Relaxed structures: amorphous Ti64Al31Ge5 oxide

A learned potential made each cell by melting and quenching, and DFT then relaxed it at 0 K.

A cell of the glass, with its volume free (Al10Ge2O63Ti22), relaxed in r2SCAN+rVV10:
97
Lattice="10.1281 0 0 0 10.1281 0 0 0 10.1281" pbc="T T T"
Ti 5.021 8.002 0.052
Ge 9.721 3.153 0.179
O 6.8 7.282 0.3
O 3.068 8.33 0.303
O 3.376 0.961 0.523
O 5.626 2.494 0.478
O 4.461 6.212 0.494
Ti 4.796 4.509 0.618
O 0.817 1.96 0.727
O 8.168 9.318 1.212
O 9.9 4.46 1.349
O 1.166 9.781 1.463
O 5.149 8.937 1.63
Ti 7.133 2.71 1.698
Ti 2.88 9.523 1.717
Ti 4.431 1.883 1.869
O 1.182 7.168 1.875
Ti 9.667 8.126 1.948
O 6.557 4.435 2.013
Al 0.145 0.989 2.211
O 8.83 2.126 2.159
Al 6.885 8.35 2.202
O 3.903 3.588 2.348
O 8.345 7.005 2.451
O 6.037 1.61 2.806
O 3.305 0.861 2.978
Ti 10.083 3.842 3.018
O 6.044 7.018 3.121
Al 7.181 5.652 3.242
O 9.775 9.623 3.197
O 3.507 6.189 3.382
O 2.852 8.555 3.498
O 0.668 2.12 3.573
Al 1.851 6.936 3.612
O 8.538 4.417 3.744
Al 3.174 4.508 3.695
O 1.397 4.82 3.69
O 7.388 9.425 3.656
Al 4.56 7.571 3.866
O 0.153 7.33 4.218
O 5.028 9.304 4.287
Ti 3.486 0.057 4.695
Ti 6.572 0.523 4.734
Ti 9.131 8.926 4.822
O 6.444 4.931 4.885
O 7.408 2.213 5.213
O 4.877 1.303 5.338
Al 0.829 1.703 5.275
O 3.802 4.052 5.282
O 7.847 7.541 5.304
Al 7.861 3.935 5.448
O 2.543 1.645 5.456
O 2.157 6.822 5.556
O 0.565 10.108 5.551
O 4.836 7.066 5.672
O 8.241 0.095 5.815
O 9.072 5.166 6.038
Ti 0.281 6.485 5.953
Ti 5.133 5.063 6.213
O 2.922 9.238 6.295
O 9.907 2.549 6.375
Ti 3.936 2.398 6.519
O 6.065 9.497 6.511
Ti 6.641 7.697 6.552
O 9.959 8.084 6.685
Ti 8.356 1.485 7.032
Ti 3.332 7.44 6.963
O 1.048 5.2 7.197
Ti 1.224 9.366 7.166
O 5.317 3.546 7.26
O 6.434 5.968 7.33
O 7.944 3.438 7.393
Al 9.647 4.223 7.521
O 3.687 5.689 7.612
O 2.539 2.936 7.681
O 6.655 1.463 7.921
O 4.076 1.111 8.014
Ge 5.462 0.024 8.055
O 7.723 7.875 8.108
O 1.9 7.845 8.154
O 4.664 8.295 8.245
O 8.922 0.283 8.42
O 1.473 0.504 8.446
Ti 2.357 4.679 8.415
Al 6.63 3.107 8.654
O 0.486 3.34 8.825
O 8.906 5.344 8.855
Ti 7.364 6.124 8.997
Ti 2.308 1.84 9.321
O 6.2 4.655 9.46
Ti 8.182 9.11 9.471
O 6.286 9.645 9.54
O 1.683 5.676 9.804
O 3.351 3.66 9.858
O 8.01 2.781 10
Ti 1.454 7.369 10.068
O 9.814 8.003 10.062

A cell of the glass, with its volume free (Al12GeO66Ti23), relaxed in r2SCAN+rVV10:
102
Lattice="10.422 0 0 0 10.422 0 0 0 10.422" pbc="T T T"
Ti 9.447 4.124 0.003
Ti 4.555 9.444 0.137
Ti 0.172 0.844 0.283
O 1.755 1.609 0.379
O 2.972 4.007 0.387
O 4.138 0.668 0.541
Ti 1.928 8.151 0.788
O 9.246 5.823 0.935
O 7.056 0.906 0.995
Ti 3.377 2.291 1.134
O 1.658 6.299 1.216
O 7.72 3.792 1.279
Ti 7.714 9.627 1.314
O 5.955 8.948 1.364
O 9.628 0.079 1.683
O 5.043 2.885 1.673
Ti 5.214 7.111 1.684
O 10.355 3.651 1.852
O 3.734 8.325 1.878
Ti 6.731 2.347 1.983
O 1.793 9.74 2.024
Al 2.537 4.925 2.064
Al 7.964 5.332 2.109
Al 0.115 6.223 2.225
O 4.111 5.661 2.409
O 2.563 3.119 2.635
O 6.473 6.088 2.569
O 7.858 8.443 2.747
O 0.039 7.995 2.765
O 8.354 1.974 3.174
Ti 0.246 9.896 3.247
Ge 9.932 2.759 3.26
O 1.277 5.339 3.401
O 9.052 5.906 3.393
Ti 3.04 9.322 3.433
O 3.54 0.778 3.712
O 6.088 1.477 3.731
Al 5.27 5.057 3.677
O 0.634 1.521 3.867
O 6.68 3.933 3.947
Ti 8.939 7.726 3.94
O 2.822 7.474 4.1
Ti 2.803 2.484 4.381
O 9.282 9.778 4.372
O 3.977 4.079 4.494
O 4.686 9.121 4.555
O 1.559 9.579 4.609
Ti 7.391 2.496 4.794
Ti 5.059 0.506 4.947
O 9.426 3.172 5.007
O 5.422 6.331 5.054
Ti 1.282 5.561 5.241
O 0.214 7.098 5.187
O 1.551 3.518 5.347
Ti 3.839 7.445 5.475
O 8.262 8.06 5.696
O 6.953 0.621 5.82
O 4.206 2.204 5.803
Al 0.359 2.046 5.851
Al 8.433 9.902 5.983
O 1.966 1.185 6.057
O 2.921 5.751 6.104
Al 3.83 4.127 6.318
O 8.111 5.667 6.35
O 9.698 0.644 6.538
Al 6.401 5.944 6.462
O 7.421 3.192 6.554
Ti 9.537 6.995 6.746
O 2.884 8.459 6.658
Ti 1.563 9.648 6.71
O 4.671 0.038 6.792
O 0.106 5.326 6.837
Ti 9.036 4.131 7.076
O 5.363 4.616 7.133
O 0.191 8.549 7.43
Ti 3.398 1.405 7.454
O 10.247 2.755 7.474
O 7.711 9.525 7.625
Ti 6.267 0.347 7.809
O 2.926 3.337 7.768
O 6.058 6.961 7.884
O 2.322 0.161 8.166
Al 9.332 1.41 8.264
O 5.13 1.904 8.357
Ti 6.443 3.263 8.36
O 8.737 7.295 8.431
O 7.558 1.581 8.487
Al 7.117 8.198 8.724
O 8.325 4.184 8.778
O 3.311 5.85 8.828
Al 5.071 5.855 8.971
O 10.047 0.039 9.117
Al 9.722 8.687 9.092
O 5.748 9.453 9.087
Ti 2.303 4.462 9.16
O 5.784 4.341 9.572
O 0.517 4.633 9.57
O 3.058 8.613 9.904
O 9.597 2.235 10.057
O 8.117 8.835 10.163
O 5.372 6.897 10.384
O 0.412 8.377 10.384

A cell of the glass, with its volume free (Al10Ge2O63Ti22), relaxed in r2SCAN+rVV10:
97
Lattice="10.2446 0 0 0 10.2446 0 0 0 10.2446" pbc="T T T"
O 4.128 1.009 0.206
O 8.01 9.606 0.266
O 1.457 5.827 0.429
Ti 0.08 -0.001 0.452
Ti 0.301 4.459 0.496
Ti 7.025 8.113 0.511
Ti 2.807 2.309 0.662
O 3.674 3.979 0.715
Ti 7.539 1.091 0.974
Ge 7.354 4.442 0.988
O 0.232 8.317 1.044
O 1.589 0.599 1.132
Al 4.801 9.779 1.122
O 9 5.01 1.197
O 3.769 6.474 1.372
O 1.104 3.166 1.515
O 6.143 5.414 1.717
O 6.107 0.522 1.875
O 9.244 0.87 1.859
O 7.403 2.914 1.936
O 8.049 7.643 2.072
O 5.631 8.245 2.165
O 3.426 9.27 2.151
Ti 4.439 5.012 2.43
O 2.957 1.89 2.637
Al 2.234 0.117 2.836
Al 3.901 7.641 2.755
Ti 9.709 8.182 2.758
O 2.511 4.792 3.059
Al 1.662 3.169 3.331
O 5.108 3.413 3.251
O 0.656 9.664 3.331
Al 9.55 0.615 3.626
Ti 6.864 8.371 3.575
O 10.037 6.701 3.701
Ti 6.894 2.834 3.835
O 4.593 6.267 3.823
O 8.496 9.353 3.812
Al 4.148 2.068 4.022
O 2.476 7.479 3.979
O 0.364 4.185 4.119
Ti 1.39 5.844 4.088
O 8.426 1.868 4.281
O 0.619 1.788 4.362
O 6.851 6.786 4.51
O 3.04 0.437 4.55
O 7.804 4.189 4.643
O 5.667 9.142 4.684
O 5.676 1.617 4.811
O 2.866 3.017 4.862
Ti 9.49 3.239 5.314
Al 5.288 6.372 5.539
Ti 8.183 5.974 5.644
Ti 2.05 1.431 5.706
Al 2.544 7.556 5.794
O 1.739 5.92 5.918
Ti 5.943 0.065 6.108
O 4.684 4.803 6.217
O 8.837 7.494 6.208
O 7.584 0.468 6.281
O 1.322 8.655 6.256
O 9.508 4.893 6.396
O 4.144 7.439 6.483
O 1.297 3.372 6.756
O 3.438 1.884 6.875
O 6.783 6.077 6.882
O 9.229 2.339 6.998
Ti 3.327 3.847 6.96
O 0.955 0.792 7.104
O 6.887 3.304 7.117
Al 0.785 5.185 7.44
O 6.163 8.68 7.433
Ge 0.429 9.38 7.507
Ti 7.791 7.956 7.709
O 5.687 1.041 7.757
Ti 7.494 1.784 7.766
O 8.98 9.363 7.909
O 3.676 9.667 8.039
Ti 5.974 4.617 8.066
O 2.489 5.02 8.245
Ti 0.457 2.342 8.258
O 0.354 6.752 8.324
O 4.517 3.546 8.426
Al 4.557 8.061 8.357
Ti 3.987 1.055 8.503
O 0.091 4.087 8.945
O 4.969 6.219 8.879
O 2.226 2.162 9.178
O 1.024 9.317 9.172
O 2.939 7.461 9.26
O 7.686 7.18 9.372
O 9.876 1.33 9.497
O 7.008 4.418 9.538
O 7.309 1.826 9.599
Ti 1.17 7.474 9.716
Ti 3.493 5.635 9.808
O 5.348 8.751 9.99

A cell of the glass, with its volume free (Al12Ge2O66Ti22), relaxed in r2SCAN+rVV10:
102
Lattice="10.4607 0 0 0 10.4607 0 0 0 10.4607" pbc="T T T"
O 3.186 7.872 0.042
O 9.911 6.522 0.241
O 2.878 10.361 0.201
O 6.934 8.391 0.268
O 10.008 1.155 0.428
O 7.283 0.454 0.568
O 2.091 2.902 0.717
O 4.859 1.526 1.034
O 5.402 6.181 0.952
Ti 6.51 2.265 1.074
O 0.778 8.802 1.227
Ti 10.127 2.824 1.3
O 7.824 5.581 1.302
Ti 3.126 1.382 1.374
Al 2.606 8.955 1.47
Al 8.784 0.526 1.657
O 8.691 9.156 1.832
O 8.414 2.34 1.898
O 0.5 4.657 1.886
Ti 9.615 5.856 2.001
O 3.402 5.15 2.267
Ti 6.734 9.128 2.274
O 5.149 8.369 2.363
O 6.088 3.43 2.578
O 2.795 10.409 2.623
Al 7.073 4.872 2.732
O 2.803 7.644 2.705
O 0.748 2.397 2.814
Ti 2.154 3.945 2.761
Ti 4.401 6.602 2.845
Ge 10.232 8.925 2.791
O 6.566 0.353 2.929
O 3.404 2.505 3.004
O 9.783 7.187 3.144
O 9.797 0.255 3.189
O 8.693 4.718 3.478
O 6.301 6.146 3.628
O 0.993 8.928 4.036
Ti 5.088 2.65 4.08
Al 0.185 1.448 4.175
O 7.146 8.73 4.156
Al 2.96 0.144 4.389
O 1.767 4.437 4.452
O 3.939 6.507 4.65
Ti 2.349 7.774 4.592
O 4.549 0.889 4.675
Ti 6.377 0.102 4.835
O 6.709 1.985 4.917
Al 7.016 7.148 4.895
O 9.591 2.474 5.139
O 4.75 3.993 5.085
O 1.566 0.952 5.177
Ti 9.08 4.172 5.23
O 3.207 9.112 5.255
O 1.278 6.803 5.819
O 8.308 6.383 5.886
O 7.928 0.3 6.056
O 7.531 4.016 6.145
Al 4.623 5.449 6.114
O 9.656 8.678 6.19
O 5.611 9.491 6.168
Ti 1.716 4.745 6.259
O 5.964 6.759 6.34
O 10.254 4.924 6.45
Ti 10.078 6.943 6.54
Ti 7.523 2.079 6.781
O 2.061 2.998 6.824
O 3.133 5.444 6.999
Ti 1.604 1.304 7.152
Al 7.169 5.451 7.247
Ti 8.909 9.821 7.314
O 10.304 0.621 7.469
O 5.907 1.935 7.461
Ti 5.52 8.349 7.506
O 5.59 4.691 7.585
O 3.093 0.338 7.736
O 8.896 2.939 7.835
O 3.75 8.155 7.854
O 7.365 8.759 8.018
Al 4.641 1.056 8.26
O 10.189 6.929 8.339
O 8.009 0.795 8.573
O 7.988 5.647 8.847
O 1.244 8.977 8.825
O 1.136 2.031 8.892
O 1.068 4.773 8.898
Ti 9.698 1.857 8.993
O 3.91 2.49 8.975
Al 5.07 3.825 8.995
O 5.387 10.049 8.995
O 5.585 6.895 9.055
Ti 2.963 9.234 9.061
Al 9.807 5.307 9.284
Ti 2.25 3.561 9.416
O 9.162 9.314 9.508
Ge 7.201 9.838 9.55
O 3.736 4.841 9.694
Ti 10.458 8.224 9.925
Al 4.187 6.476 10.113
O 6.351 3.335 10.151
O 9.649 3.648 10.163
Ti 6.908 6.591 10.332

A cell of the glass, with its volume free (Al10Ge2O65Ti23), relaxed in r2SCAN+rVV10:
100
Lattice="10.3213 0 0 0 10.3213 0 0 0 10.3213" pbc="T T T"
Ti 3.741 7.765 0.181
Ti 6.552 9.82 0.165
O 9.364 5.45 0.3
O 4.359 9.88 0.378
O 6.153 1.491 0.477
Al 3.072 4.548 0.514
O 1.338 4.643 0.479
Al 1.512 0.948 0.588
O 0.332 2.236 0.643
O 0.071 7.738 0.611
O 5.606 7.802 0.677
O 3.997 5.992 0.967
Ti 5.924 6.065 1.182
Ti 10.047 4.004 1.253
O 8.139 8.796 1.349
Ti 9.138 7.066 1.716
O 2.921 8.383 1.74
O 6.641 3.407 1.79
O 2.561 0.865 1.964
O 3.492 3.707 2.036
O 7.571 6.028 1.968
O 6.086 9.992 2.129
Ti 4.105 10.109 2.25
Ti 6.349 1.684 2.387
O 10.186 5.697 2.63
O 8.937 3.453 2.707
O 7.951 1.02 3.013
O 5.569 5.287 2.991
O 2.345 5.944 2.973
O 4.652 1.444 3.062
O 1.009 2.843 3.082
O 0.189 0.256 3.15
Ti 2.725 2.325 3.299
Ti 7.34 4.412 3.341
Ge 3.843 5.061 3.314
Ti 7.689 9.327 3.314
O 9.189 7.986 3.402
Ti 2.696 7.657 3.477
Ti 9.773 1.842 3.583
O 3.673 9.301 3.923
O 6.388 8.29 4.036
O 1.08 7.838 4.293
Al 10.257 9.27 4.299
Ti 10.191 6.168 4.365
O 4.112 6.709 4.392
O 6.751 3.156 4.525
O 3.362 3.852 4.506
O 8.357 5.469 4.478
O 2.704 1.318 4.819
O 8.593 9.847 4.916
O 9.82 2.013 5.407
O 0.502 4.789 5.396
Ge 5.469 7.562 5.36
Ti 3.675 10.314 5.629
O 5.322 0.582 5.843
O 9.311 7.04 5.994
O 0.5 9.785 5.953
O 6.233 6.142 6.098
Al 3.318 3.855 6.237
Al 8.002 5.762 6.252
O 4.127 8.352 6.334
Ti 6.822 2.859 6.444
Al 9.359 0.549 6.466
O 8.333 3.958 6.577
O 4.973 3.429 6.672
O 6.659 8.555 6.696
O 7.638 1.217 6.848
Ti 0.039 3.671 6.754
O 1.941 3.008 6.928
O 1.61 7.412 6.893
Ti 10.283 8.219 6.982
O 3.507 5.372 7.101
Al 6.416 10.25 7.075
O 3.013 0.397 7.337
Ti 3.159 7.139 7.652
O 9.227 9.593 7.808
Al 1.804 1.565 7.919
O 10.304 1.731 7.997
O 7.817 6.06 8.015
O 0.23 4.796 8.143
Ti 6.658 7.329 8.132
Ti 5.033 4.639 8.324
O 6.487 3.234 8.371
O 4.983 6.628 8.604
O 5.62 10.304 8.644
O 10.015 7.501 8.67
O 3.298 8.654 8.906
Al 3.845 0.033 8.982
O 3.855 3.906 9.388
O 2.357 6.537 9.428
O 7.429 8.41 9.377
O 2.567 1.265 9.521
Ti 0.527 6.007 9.54
Al 9.538 1.517 9.696
Ti 9.316 8.973 9.774
O 8.183 0.357 9.937
O 8.629 3.046 10.11
O 6.188 4.954 10.075
O 0.312 10.267 10.079
Ti 6.865 3.143 10.179

A cell of the glass, with its volume free (Al12GeO66Ti23), relaxed in r2SCAN+rVV10:
102
Lattice="10.4045 0 0 0 10.4045 0 0 0 10.4045" pbc="T T T"
O 7.525 0.781 0.071
Ti 7.98 2.569 0.066
O 1.134 3.803 0.11
O 8.888 7.762 0.059
Ti 5.981 10.341 0.349
O 1.414 8.441 0.473
O 4.839 4.927 0.828
O 9.701 2.071 1.148
Al 3.769 6.339 1.178
Ti 3.394 1.153 1.305
O 7.118 6.116 1.262
O 7.044 3.666 1.447
Al 7.711 7.716 1.425
O 3.508 9.548 1.409
O 6.426 8.902 1.467
Ti 0.976 4.745 1.705
O 2.135 6.04 1.662
O 9.978 9.649 1.688
O 9.701 5.21 1.927
O 5.254 0.581 2.091
O 1.659 0.692 2.108
Ti 1.783 9.29 2.192
O 3.759 2.69 2.251
Al 5.329 3.976 2.367
Al 7.969 5.04 2.449
O 4.466 7.323 2.486
Ti 9.469 0.845 2.623
O 7.75 1.032 3.025
O 8.431 7.396 3.007
Ti 4.765 9.165 2.959
O 1.41 3.7 3.252
O 4.04 4.854 3.332
Al 6.105 1.263 3.49
O 0.949 8.053 3.534
O 6.459 5.292 3.573
O 8.515 3.867 3.745
O 5.837 2.925 3.791
O 3.087 9.45 3.801
Al 3.108 3.393 3.893
Ge 9.613 8.183 3.96
O 10.126 1.652 4.099
Ti 4.877 6.352 4.141
O 9.363 9.863 4.215
Ti 10.3 3.611 4.403
O 5.687 8.176 4.434
O 5.175 0.137 4.476
O 3.011 1.823 4.902
O 3.049 6.778 4.93
Ti 7.078 3.904 5.033
O 0.018 5.225 5.082
Al 1.475 7.614 5.323
Ti 3.2 0.117 5.444
Al 9.003 0.796 5.387
O 3.184 4.112 5.602
O 9.959 7.586 5.591
O 7.44 0.056 5.902
O 8.663 2.659 5.886
O 5.224 5.886 5.938
Ti 6.022 9.431 5.904
O 0.819 2.993 6.011
O 7.794 5.416 6.005
O 1.69 9.301 5.951
O 6.258 3.056 6.364
Al 9.521 5.989 6.4
Ti 3.286 5.83 6.575
Ti 2.538 2.85 6.846
O 4.485 10.154 6.803
O 9.999 0.724 6.882
O 1.599 6.745 6.96
O 2.328 0.894 7.172
O 6.182 8.051 7.176
Ti 9.831 2.771 7.313
Ti 6.642 6.283 7.293
Ti 0.897 9.987 7.559
O 10.051 4.733 7.735
O 8.558 6.815 7.764
O 3.787 7.238 7.751
O 4.146 2.27 7.9
Al 5.622 3.207 7.946
O 2.677 4.566 7.925
O 5.67 4.946 8.254
O 1.122 2.704 8.358
O 0.301 8.427 8.451
Ti 3.767 0.494 8.642
O 2.55 9.404 8.646
Al 1.166 4.51 8.829
Ti 2.139 7.553 8.817
Al 4.986 7.817 8.927
O 9.225 2.48 9.088
O 5.202 9.54 9.231
Ti 9.324 6.272 9.296
O 0.133 0.272 9.424
O 6.532 3.06 9.449
O 6.391 6.84 9.364
O 0.845 6.16 9.492
O 8.364 4.879 9.841
O 2.383 1.321 10.084
Ti 0.607 1.943 10.101
O 3.669 7.251 10.084
O 4.683 1.222 10.232
Ti 6.426 5.088 10.165
Ti 10.263 9.081 10.324
